Relaxed crystal structures

Ge4TeS3 (R3), relaxed in r2SCAN:
{"group": "R3", "cell": {"a": 8.722, "c": 9.096}, "sites": [["Ge", "3a", 0, 0, 0.033], ["Ge", "9b", 0.123, 0.7956, 0.3697], ["Te", "3a", 0, 0, 0.5457], ["S", "9b", 0.8131, 0.083, 0.1698]]}

YTeS (Cmce), relaxed in r2SCAN:
{"group": "Cmce", "cell": {"a": 14.326, "b": 6.772, "c": 6.732}, "sites": [["Y", "8d", 0.1581, 0, 0], ["S", "8e", 0.25, 0.2396, 0.25], ["Te", "8f", 0, 0.355, 0.1477]]}

LaTeS (Cmce), relaxed in r2SCAN:
{"group": "Cmce", "cell": {"a": 15.043, "b": 6.988, "c": 6.978}, "sites": [["La", "8d", 0.1556, 0, 0], ["S", "8e", 0.25, 0.2441, 0.25], ["Te", "8f", 0, 0.3585, 0.1421]]}

Y4Te3S4 (C2/m), relaxed in r2SCAN:
{"group": "C2/m", "cell": {"a": 14.687, "b": 4.215, "c": 10.574, "beta": 110.26}, "sites": [["Y", "4i", 0.1699, 0, 0.0889], ["Y", "4i", 0.1533, 0, 0.5761], ["Te", "2b", 0, 0.5, 0], ["Te", "4i", 0.5021, 0, 0.3681], ["S", "4i", 0.2215, 0, 0.3605], ["S", "4i", 0.2078, 0, 0.8562]]}
